Relaxed structures: Fd-3m MgCu2(100) on P42/nmc ZrO2(001)

1 cell of MgCu2(100) on 2 of ZrO2(001), with [01-1] along [110]; the film is strained by +3.6% and +3.6% in the plane and −3.4% along its normal. The learned potential PET-MAD placed the film on the substrate, for up to three pairs of terminations. DFT then relaxed up to 6 Å on each side of the interface, with the rest of the substrate held and the rest of the film rigid, and the same atoms of each slab alone.

The interface (14 Cu, 7 Mg, 28 O and 14 Zr atoms), relaxed in r2SCAN+rVV10:
63
Lattice="3.5958 3.5958 0 -3.5958 3.5958 0 0 0 43.2" pbc="T T F"
O -1.817 3.603 6.918
O 1.779 3.603 6.918
Zr 1.781 1.804 7.865
Zr 1.781 5.4 7.865
O -0.016 1.808 8.803
O -0.016 5.404 8.803
O -1.815 3.605 9.535
O 1.781 3.605 9.535
Zr -0.019 3.597 10.505
Zr 3.577 3.597 10.505
O -0.007 1.799 11.51
O -0.007 5.395 11.51
O -1.8 3.596 12.115
O 1.796 3.596 12.115
Zr -1.798 1.798 13.125
Zr 1.798 1.798 13.125
O 0 1.798 14.166
O 0 5.394 14.166
O -1.798 3.596 14.684
O 1.798 3.596 14.684
Zr 0 0 15.725
Zr 0 3.596 15.725
O 0 1.798 16.766
O 0 5.394 16.766
O -1.798 3.596 17.285
O 1.798 3.596 17.285
Zr -1.798 1.798 18.326
Zr 1.798 1.798 18.326
O -0.003 5.447 19.326
O 0.005 1.787 19.356
O -1.783 3.595 19.904
O 1.76 3.635 19.964
Zr -3.577 3.59 20.878
Zr -0.026 3.58 20.997
O -0.294 5.44 21.864
O -0.057 1.733 21.951
O -1.827 3.512 22.598
O 1.464 3.658 22.735
Zr 1.74 1.777 23.482
Zr 1.779 5.401 23.701
O -0.126 5.701 24.464
O 0.023 1.505 24.552
Mg -0.012 7.149 25.831
Cu -0.975 2.728 26.513
Cu 0.906 4.36 26.581
Mg -1.8 5.33 27.467
Cu 2.707 4.457 28.219
Cu 0.871 6.229 28.224
Mg -0.015 3.52 29.07
Cu -2.71 4.433 29.942
Cu -0.907 6.236 29.937
Mg 1.783 5.326 30.745
Cu 0.889 2.633 31.621
Cu -0.909 4.431 31.621
Mg -0.011 7.126 32.434
Cu -0.908 2.637 33.284
Cu 0.887 4.431 33.285
Mg -1.81 5.33 34.074
Cu 2.678 4.439 34.937
Cu 0.895 6.223 34.938
Mg -0.012 3.538 35.826
Cu -2.655 4.486 36.447
Cu -0.963 6.179 36.446

The strained slab of Fd-3m MgCu2(100) alone (14 Cu and 7 Mg atoms), relaxed in r2SCAN+rVV10:
21
Lattice="3.5958 3.5958 0 -3.5958 3.5958 0 0 0 24" pbc="T T F"
Mg 0.058 7.121 6.704
Cu -0.811 2.657 7.453
Cu 0.926 4.395 7.453
Mg -1.74 5.323 8.238
Cu 2.756 4.424 9.082
Cu 0.957 6.223 9.082
Mg 0.059 3.526 9.924
Cu -2.64 4.423 10.765
Cu -0.839 6.225 10.765
Mg 1.857 5.324 11.608
Cu 0.958 2.627 12.443
Cu -0.84 4.425 12.443
Mg 0.058 7.121 13.257
Cu -0.839 2.631 14.107
Cu 0.956 4.425 14.107
Mg -1.741 5.324 14.897
Cu 2.747 4.434 15.76
Cu 0.964 6.217 15.76
Mg 0.057 3.532 16.649
Cu -2.586 4.48 17.27
Cu -0.894 6.173 17.269

The interface (14 Cu, 7 Mg, 28 O and 14 Zr atoms), relaxed in r2SCAN+rVV10:
63
Lattice="3.5958 3.5958 0 -3.5958 3.5958 0 0 0 43.2" pbc="T T F"
O -1.817 3.603 6.854
O 1.779 3.603 6.854
Zr 1.781 1.804 7.802
Zr 1.781 5.4 7.802
O -0.016 1.808 8.739
O -0.016 5.404 8.739
O -1.815 3.605 9.472
O 1.781 3.605 9.472
Zr -0.019 3.597 10.442
Zr 3.577 3.597 10.442
O -0.007 1.799 11.447
O -0.007 5.395 11.447
O -1.8 3.596 12.052
O 1.796 3.596 12.052
Zr -1.798 1.798 13.061
Zr 1.798 1.798 13.061
O 0 1.798 14.102
O 0 5.394 14.102
O -1.798 3.596 14.621
O 1.798 3.596 14.621
Zr 0 0 15.662
Zr 0 3.596 15.662
O 0 1.798 16.703
O 0 5.394 16.703
O -1.798 3.596 17.221
O 1.798 3.596 17.221
Zr -1.798 1.798 18.262
Zr 1.798 1.798 18.262
O -0.001 1.796 19.287
O -0.002 5.404 19.286
O 1.789 3.606 19.839
O -1.806 3.596 19.868
Zr 0.008 3.61 20.844
Zr -0.012 0.012 20.897
O -0.035 1.847 21.873
O -0.138 5.369 21.867
O 1.808 3.646 22.489
O -2.015 3.578 22.554
Zr 1.724 1.825 23.438
Zr 1.73 5.399 23.511
O -0.133 2.21 24.444
O -0.019 5.074 24.45
Cu 2.658 2.729 25.849
Cu 0.757 0.985 25.865
Mg -0.084 3.648 25.996
Cu -2.699 2.812 27.419
Cu 2.511 4.489 27.416
Mg 1.712 1.85 28.182
Cu -0.932 2.711 29.033
Cu 0.749 4.588 29.034
Mg 3.503 3.651 29.877
Cu 0.806 2.75 30.729
Cu -0.991 4.548 30.729
Mg 1.704 5.446 31.549
Cu 0.804 0.949 32.381
Cu 2.607 2.753 32.381
Mg -0.094 3.651 33.209
Cu 2.602 4.547 34.055
Cu 0.801 6.345 34.057
Mg 1.7 1.85 34.872
Cu -0.978 2.766 35.689
Cu 0.79 4.534 35.693
Mg 3.497 3.647 36.432

The strained slab of Fd-3m MgCu2(100) alone (14 Cu and 7 Mg atoms), relaxed in r2SCAN+rVV10:
21
Lattice="3.5958 3.5958 0 -3.5958 3.5958 0 0 0 24" pbc="T T F"
Cu 0.815 1.023 6.719
Cu 2.515 2.724 6.719
Mg -0.133 3.671 7.284
Cu 2.551 4.583 8.216
Cu 0.779 6.355 8.215
Mg 1.664 1.873 9.059
Cu -1.03 2.773 9.877
Cu 0.764 4.568 9.877
Mg 3.463 3.67 10.723
Cu 0.767 2.772 11.565
Cu -1.031 4.57 11.565
Mg 1.664 5.468 12.385
Cu 0.765 0.97 13.217
Cu 2.567 2.775 13.217
Mg -0.134 3.673 14.044
Cu 2.562 4.568 14.891
Cu 0.761 6.367 14.893
Mg 1.661 1.871 15.708
Cu -1.018 2.787 16.525
Cu 0.75 4.555 16.528
Mg 3.457 3.668 17.268
